Relaxed surfaces of Hf2InN (P63/mmc)

Miller indices refer to the conventional cell with roughly a = 3.2 Å, c = 14.9 Å. A slab's termination, or an adsorbate's site, needn't be the most stable one. Unless it was free, the lattice is the bulk crystal's, which may come from another functional.

A (10-13) slab (40 Hf, 20 In and 20 N atoms), relaxed in r2SCAN:
80
Lattice="3.2322 0 0 0 34.0314 0 0 0 27.1728" pbc="T T F"
N 0 33.905 7.687
In 1.616 3.765 8.397
In 0 20.667 8.409
Hf 1.616 0.68 8.631
Hf 1.616 15.071 8.557
N 0 24.805 8.631
Hf 0 32.082 8.563
N 1.616 7.855 8.664
Hf 0 9.325 8.693
Hf 1.616 26.285 8.651
In 0 28.925 8.739
In 1.616 11.961 8.781
Hf 0 17.586 8.895
Hf 0 6.364 8.986
Hf 1.616 23.32 8.97
N 1.616 32.729 9.88
N 0 15.639 9.962
In 0 2.332 10.826
Hf 0 13.64 10.93
In 1.616 19.324 10.901
Hf 1.616 30.633 10.899
Hf 1.616 8.013 11.02
Hf 0 25.008 10.982
N 0 6.442 11.177
N 1.616 23.431 11.155
In 1.616 27.638 11.332
Hf 0 33.289 11.327
Hf 1.616 4.909 11.384
In 0 10.634 11.388
Hf 1.616 16.274 11.353
Hf 0 21.897 11.375
N 0 31.271 12.333
N 1.616 14.255 12.384
In 1.616 0.907 13.334
Hf 0 6.624 13.412
Hf 1.616 12.262 13.407
In 0 17.918 13.382
Hf 1.616 23.634 13.378
Hf 0 29.278 13.364
N 1.616 5.054 13.586
N 0 22.07 13.586
Hf 0 3.485 13.761
In 1.616 9.202 13.839
Hf 0 14.862 13.809
Hf 1.616 20.506 13.795
In 0 26.222 13.791
Hf 1.616 31.877 13.765
N 0 12.869 14.84
N 1.616 29.884 14.788
Hf 1.616 5.199 15.789
Hf 0 10.851 15.846
In 1.616 16.502 15.841
Hf 0 22.243 15.798
Hf 1.616 27.866 15.819
In 0 33.505 15.785
N 0 3.666 15.996
N 1.616 20.708 16.018
Hf 1.616 2.096 16.152
Hf 0 19.132 16.19
Hf 0 30.5 16.243
In 0 7.776 16.347
Hf 1.616 13.506 16.274
In 1.616 24.816 16.272
N 0 28.501 17.21
N 1.616 11.411 17.293
Hf 0 3.745 18.187
Hf 1.616 20.82 18.203
Hf 0 26.554 18.278
In 0 15.215 18.434
In 1.616 32.178 18.392
Hf 0 0.783 18.48
N 1.616 2.254 18.509
Hf 1.616 9.428 18.542
Hf 1.616 17.855 18.521
N 0 19.335 18.542
Hf 0 12.058 18.61
Hf 1.616 29.069 18.616
In 1.616 6.343 18.775
In 0 23.473 18.764
N 0 10.235 19.486
